Relaxed surfaces of Co2Al2Si (P-3m1)

Miller indices refer to the conventional cell with roughly a = 3.9 Å, c = 4.9 Å. A slab's termination, or an adsorbate's site, needn't be the most stable one. Unless it was free, the lattice is the bulk crystal's, which may come from another functional.

A (0001) slab with Cl added as an adsorbate (Al12ClCo12Si6), relaxed in RPBE with the first 15 atoms held:
31
Lattice="0 6.787 0 -5.8777 3.3935 0 0 0 22.5737" pbc="T T F"
Al -3.918 2.262 5.793
Al 0 2.262 5.793
Al -1.959 5.656 5.793
Co -1.959 1.131 6.84
Co -3.918 4.525 6.84
Co 0 4.525 6.84
Si 0 0 7.514
Si -1.959 3.394 7.514
Si -3.918 6.787 7.514
Co -3.918 2.262 8.259
Co 0 2.262 8.259
Co -1.959 5.656 8.259
Al -1.959 1.131 9.311
Al -3.918 4.525 9.311
Al 0 4.525 9.311
Al -3.917 2.261 10.75
Al -0.002 2.261 10.75
Al -1.959 5.658 10.75
Co -3.918 4.525 11.806
Co 0 4.525 11.806
Co -1.959 1.131 11.916
Si -5.87 3.389 12.59
Si -1.959 3.402 12.59
Si -3.926 6.783 12.59
Co -3.918 2.262 13.183
Co 0 2.262 13.183
Co -1.959 5.656 13.183
Al -3.918 4.525 14.257
Al 0 4.525 14.257
Al -1.959 1.131 14.443
Cl -1.959 1.131 16.593

A (0001) slab with Cl added as an adsorbate (Al12ClCo12Si6), relaxed in RPBE with the first 15 atoms held:
31
Lattice="0 6.787 0 -5.8777 3.3935 0 0 0 22.5737" pbc="T T F"
Al -3.918 2.262 5.793
Al 0 2.262 5.793
Al -1.959 5.656 5.793
Co -1.959 1.131 6.84
Co -3.918 4.525 6.84
Co 0 4.525 6.84
Si 0 0 7.514
Si -1.959 3.394 7.514
Si -3.918 6.787 7.514
Co -3.918 2.262 8.259
Co 0 2.262 8.259
Co -1.959 5.656 8.259
Al -1.959 1.131 9.311
Al -3.918 4.525 9.311
Al 0 4.525 9.311
Al -3.92 2.268 10.753
Al -5.864 5.648 10.769
Al -1.965 5.654 10.753
Co -1.951 1.135 11.801
Co -5.877 7.909 11.801
Co -3.924 4.528 11.871
Si -5.877 3.412 12.485
Si -1.942 3.384 12.473
Si -3.934 6.777 12.485
Co -1.954 5.662 13.229
Co -3.922 9.042 13.229
Co -0.06 2.297 13.305
Al -0.008 4.725 14.234
Al -2.137 7.825 14.234
Al -3.676 4.385 14.32
Cl -5.304 5.325 15.647

A (0001) slab with OH added as an adsorbate (Al12Co12HOSi6), relaxed in RPBE with the first 15 atoms held:
32
Lattice="0 6.787 0 -5.8777 3.3935 0 0 0 22.5737" pbc="T T F"
Al -3.918 2.262 5.793
Al 0 2.262 5.793
Al -1.959 5.656 5.793
Co -1.959 1.131 6.84
Co -3.918 4.525 6.84
Co 0 4.525 6.84
Si 0 0 7.514
Si -1.959 3.394 7.514
Si -3.918 6.787 7.514
Co -3.918 2.262 8.259
Co 0 2.262 8.259
Co -1.959 5.656 8.259
Al -1.959 1.131 9.311
Al -3.918 4.525 9.311
Al 0 4.525 9.311
Al -3.918 2.267 10.749
Al -5.876 5.656 10.75
Al -1.961 5.656 10.75
Co -1.955 1.131 11.804
Co -0.004 4.525 11.804
Co -3.918 4.53 11.929
Si -1.947 3.387 12.588
Si -3.918 6.793 12.562
Si -0.012 6.78 12.588
Co -5.873 5.654 13.188
Co -1.964 5.654 13.188
Co -3.918 9.04 13.177
Al -1.972 1.153 14.253
Al -5.865 7.94 14.253
Al -3.918 4.374 14.473
O -3.918 4.395 16.212
H -3.918 5.242 16.679

A (0001) slab with OH added as an adsorbate (Al12Co12HOSi6), relaxed in RPBE with the first 15 atoms held:
32
Lattice="0 6.787 0 -5.8777 3.3935 0 0 0 22.5737" pbc="T T F"
Al -3.918 2.262 5.793
Al 0 2.262 5.793
Al -1.959 5.656 5.793
Co -1.959 1.131 6.84
Co -3.918 4.525 6.84
Co 0 4.525 6.84
Si 0 0 7.514
Si -1.959 3.394 7.514
Si -3.918 6.787 7.514
Co -3.918 2.262 8.259
Co 0 2.262 8.259
Co -1.959 5.656 8.259
Al -1.959 1.131 9.311
Al -3.918 4.525 9.311
Al 0 4.525 9.311
Al -3.92 2.266 10.749
Al -5.863 5.647 10.774
Al -1.964 5.656 10.751
Co -1.946 1.147 11.803
Co -0.008 4.503 11.804
Co -3.924 4.532 11.873
Si -0.005 0.014 12.46
Si -1.941 3.383 12.501
Si -3.933 6.785 12.47
Co -1.959 5.677 13.218
Co -3.946 9.053 13.21
Co -0.054 2.282 13.355
Al -0.027 4.699 14.238
Al -2.17 7.862 14.235
Al -3.672 4.399 14.33
O -4.967 5.232 15.286
H -5.574 4.649 15.773
